Relaxed structures: Fm-3m AgCl(110) on Ia-3 Y2O3(110)

4 cells of AgCl(110) on 1 of Y2O3(110), with [1-11] along [1-1-1]; the film is strained by −3.8% and −3.8% in the plane and +5.7% along its normal. The learned potential PET-MAD placed the film on the substrate, for up to three pairs of terminations. DFT then relaxed up to 6 Å on each side of the interface, with the rest of the substrate held and the rest of the film rigid, and the same atoms of each slab alone.

The strained slab of Fm-3m AgCl(110) alone (48 Ag and 48 Cl atoms), relaxed in r2SCAN+rVV10:
96
Lattice="9.167 0 0 -3.0557 8.6428 0 0 0 38.4" pbc="T T F"
Cl 5.095 3.769 7.719
Cl -0.852 8.418 7.659
Cl 7.604 0.782 7.785
Cl 1.459 5.254 7.855
Ag 3.678 1.777 8.118
Ag 2.91 7.348 8.215
Ag -0.108 2.867 8.323
Ag -2.189 6.494 8.528
Ag 6.294 2.407 9.707
Ag 3.387 4.461 9.691
Ag 0.185 0.312 9.85
Ag 0.377 6.693 9.85
Cl -1.312 4.533 10.02
Cl 4.835 6.655 10.033
Cl 1.788 2.408 10.146
Cl 4.86 0.249 10.179
Cl -1.3 7.747 11.93
Cl 7.92 1.351 12.009
Cl 4.835 3.465 12.025
Cl 1.809 5.66 12.028
Ag 0.256 3.532 12.116
Ag 6.348 5.602 12.117
Ag 3.376 7.803 12.118
Ag 3.286 1.287 12.152
Ag 0.263 0.239 14.129
Cl 4.847 0.239 14.129
Cl 1.791 2.4 14.129
Ag 6.375 2.4 14.129
Cl -1.265 4.561 14.129
Ag 3.319 4.561 14.129
Ag 0.263 6.721 14.129
Cl 4.847 6.721 14.129
Ag 3.319 1.32 16.184
Cl 7.903 1.32 16.184
Ag 0.263 3.48 16.184
Cl 4.847 3.48 16.184
Cl 1.791 5.641 16.184
Ag 6.375 5.641 16.184
Cl -1.265 7.802 16.184
Ag 3.319 7.802 16.184
Ag 0.263 0.239 18.24
Cl 4.847 0.239 18.24
Cl 1.791 2.4 18.24
Ag 6.375 2.4 18.24
Cl -1.265 4.561 18.24
Ag 3.319 4.561 18.24
Ag 0.263 6.721 18.24
Cl 4.847 6.721 18.24
Ag 3.319 1.32 20.295
Cl 7.903 1.32 20.295
Ag 0.263 3.48 20.295
Cl 4.847 3.48 20.295
Cl 1.791 5.641 20.295
Ag 6.375 5.641 20.295
Cl -1.265 7.802 20.295
Ag 3.319 7.802 20.295
Ag 0.263 0.239 22.351
Cl 4.847 0.239 22.351
Cl 1.791 2.4 22.351
Ag 6.375 2.4 22.351
Cl -1.265 4.561 22.351
Ag 3.319 4.561 22.351
Ag 0.263 6.721 22.351
Cl 4.847 6.721 22.351
Ag 3.319 1.32 24.406
Cl 7.903 1.32 24.406
Ag 0.263 3.48 24.406
Cl 4.847 3.48 24.406
Cl 1.791 5.641 24.406
Ag 6.375 5.641 24.406
Cl -1.265 7.802 24.406
Ag 3.319 7.802 24.406
Ag 0.261 0.234 26.421
Ag 6.372 2.395 26.421
Ag 3.316 4.556 26.421
Ag 0.261 6.717 26.421
Cl 4.851 0.236 26.51
Cl 1.796 2.397 26.51
Cl -1.26 4.558 26.51
Cl 4.851 6.718 26.51
Cl 7.907 1.328 28.47
Cl 4.852 3.489 28.47
Cl 1.796 5.649 28.47
Cl -1.26 7.81 28.47
Ag 3.334 1.321 28.704
Ag 0.279 3.482 28.704
Ag 6.39 5.643 28.704
Ag 3.334 7.803 28.704
Ag 0.259 0.235 30.431
Ag 6.371 2.396 30.431
Ag 3.315 4.557 30.431
Ag 0.259 6.717 30.431
Cl 4.853 0.235 30.734
Cl 1.797 2.395 30.734
Cl -1.259 4.556 30.734
Cl 4.853 6.717 30.734

The interface (48 Ag, 48 Cl, 60 O and 40 Y atoms), relaxed in r2SCAN+rVV10:
196
Lattice="9.167 0 0 -3.0557 8.6428 0 0 0 56" pbc="T T F"
O 5.155 0.825 6.919
O 5.423 8.007 6.932
Y 1.737 5.123 6.966
O 3.927 5.138 7.006
O -0.431 5.522 7.129
Y 4.38 2.929 7.167
Y -1.753 7.263 7.181
Y 7.308 1.183 7.34
O 2.05 3.072 7.252
O 6.492 3.27 7.315
Y 4.395 6.605 8.545
O -0.757 8.548 8.545
O 2.039 6.404 8.675
O -0.489 2.272 8.829
Y -1.496 4.283 8.795
Y 1.501 8.625 8.862
O 6.604 6.33 8.951
Y 1.686 2.013 9.148
O 6.793 0.095 9.198
O 4.019 2.173 9.191
O 6.594 3.25 10.609
O 4.067 5.609 10.588
Y -1.328 7.403 10.561
O -0.473 5.261 10.693
Y 7.82 1.367 10.772
Y 1.728 5.679 10.791
O 0.85 0.788 10.947
O 2.052 3.471 10.858
O 0.835 7.836 10.934
Y 4.398 3.394 11.012
O 3.917 8.638 12.322
Y 7.441 4.462 12.398
O -2.329 6.713 12.403
O 3.783 1.839 12.56
Y 1.528 2.161 12.641
Y 4.583 6.482 12.641
O -0.727 2.482 12.722
O 2.329 6.251 12.879
Y 1.726 8.502 12.884
O 5.25 4.326 12.96
Y 7.838 0.94 14.269
O 2.194 3.515 14.348
O 0.994 0.853 14.43
O -0.862 5.123 14.357
Y 4.385 2.96 14.512
Y -1.726 7.282 14.512
O 0.473 7.704 14.595
O 5.638 1.08 14.676
O 5.117 7.377 14.668
Y 1.329 5.542 14.755
O 8.173 2.119 16.145
Y 1.329 2.301 16.14
O 5.385 4.231 16.064
O 2.583 6.624 16.302
Y 4.583 0 16.383
Y -1.528 4.321 16.383
O 3.529 2.018 16.465
Y 4.782 6.342 16.627
O -2.061 6.524 16.621
O 0.727 4.412 16.703
Y 4.782 3.101 18.011
O 0.994 1.265 18.099
O 0.473 7.563 18.091
O 5.638 0.939 18.172
Y 7.838 1.361 18.255
Y 1.726 5.683 18.255
O 5.117 7.789 18.337
O 6.973 3.52 18.41
O 3.917 5.128 18.418
Y -1.726 7.703 18.498
O 0.859 4.323 19.807
Y 4.38 0.149 19.888
O 3.784 2.397 19.88
Y 1.529 2.159 20.118
O 6.839 6.16 20.054
Y 4.584 6.49 20.134
O 2.329 6.811 20.207
O 8.436 1.928 20.349
Y -1.315 4.177 20.348
O 2.189 0.003 20.454
O 5.24 0.82 21.846
Y 1.744 5.28 21.767
O 4.036 5.207 21.926
O 5.239 7.823 21.869
Y 4.401 2.996 21.997
Y -1.738 7.264 22.04
O 2.096 3.072 22.119
O 6.609 3.397 22.099
O -0.458 5.391 22.166
Y 7.472 1.221 22.28
O -0.763 8.6 23.536
O -0.371 2.365 23.61
O 2.022 6.486 23.625
Y 4.375 6.657 23.645
Y 4.573 0.03 23.829
Y -1.46 4.28 23.756
O 6.508 6.14 23.819
Y 1.746 1.995 23.978
O 4.013 2.246 24.037
O 6.795 0.091 24.126
Ag -1.628 7.316 25.45
Ag 1.468 5.618 25.623
Ag 4.742 2.997 25.983
Ag 7.174 0.765 26.098
Cl 4.115 6.047 26.31
Cl 1.475 3.047 26.379
Cl 7.151 4.096 26.393
Cl 0.988 8.607 26.49
Cl -2.206 7.967 27.763
Cl 0.866 5.691 28.291
Ag 2.764 7.567 28.285
Ag 2.641 1.24 28.391
Ag -0.352 3.337 28.427
Ag 5.881 5.592 28.399
Cl 7.23 1.205 28.474
Cl 4.231 3.368 28.54
Ag -0.839 6.924 30.005
Ag 2.47 4.578 30.284
Cl 4.151 0.028 30.396
Ag 8.879 0.028 30.37
Cl 1.131 2.237 30.4
Cl 7.291 4.51 30.427
Cl 4.22 6.607 30.36
Ag 5.687 2.269 30.488
Ag 2.655 1.193 32.444
Cl 7.238 1.193 32.444
Ag -0.401 3.354 32.444
Cl 4.183 3.354 32.444
Cl 1.127 5.514 32.444
Ag 5.71 5.514 32.444
Cl -1.929 7.675 32.444
Ag 2.655 7.675 32.444
Cl 4.183 0.113 34.5
Ag 8.766 0.113 34.5
Cl 1.127 2.273 34.5
Ag 5.71 2.273 34.5
Ag 2.655 4.434 34.5
Cl 7.238 4.434 34.5
Ag -0.401 6.595 34.5
Cl 4.183 6.595 34.5
Ag 2.655 1.193 36.555
Cl 7.238 1.193 36.555
Ag -0.401 3.354 36.555
Cl 4.183 3.354 36.555
Cl 1.127 5.514 36.555
Ag 5.71 5.514 36.555
Cl -1.929 7.675 36.555
Ag 2.655 7.675 36.555
Cl 4.183 0.113 38.611
Ag 8.766 0.113 38.611
Cl 1.127 2.273 38.611
Ag 5.71 2.273 38.611
Ag 2.655 4.434 38.611
Cl 7.238 4.434 38.611
Ag -0.401 6.595 38.611
Cl 4.183 6.595 38.611
Ag 2.655 1.193 40.666
Cl 7.238 1.193 40.666
Ag -0.401 3.354 40.666
Cl 4.183 3.354 40.666
Cl 1.127 5.514 40.666
Ag 5.71 5.514 40.666
Cl -1.929 7.675 40.666
Ag 2.655 7.675 40.666
Cl 4.183 0.113 42.722
Ag 8.766 0.113 42.722
Cl 1.127 2.273 42.722
Ag 5.71 2.273 42.722
Ag 2.655 4.434 42.722
Cl 7.238 4.434 42.722
Ag -0.401 6.595 42.722
Cl 4.183 6.595 42.722
Ag 2.652 1.188 44.737
Ag -0.404 3.349 44.737
Ag 5.708 5.51 44.737
Ag 2.652 7.67 44.737
Cl 7.243 1.19 44.825
Cl 4.187 3.351 44.825
Cl 1.131 5.511 44.825
Cl -1.924 7.672 44.825
Cl 4.188 0.121 46.785
Cl 1.132 2.282 46.785
Cl 7.243 4.442 46.785
Cl 4.188 6.603 46.785
Ag 8.782 0.114 47.019
Ag 5.726 2.275 47.019
Ag 2.67 4.436 47.019
Ag -0.385 6.596 47.019
Ag 2.651 1.189 48.746
Ag -0.405 3.35 48.746
Ag 5.706 5.51 48.746
Ag 2.651 7.671 48.746
Cl 7.244 1.188 49.05
Cl 4.189 3.349 49.05
Cl 1.133 5.51 49.05
Cl -1.923 7.67 49.05
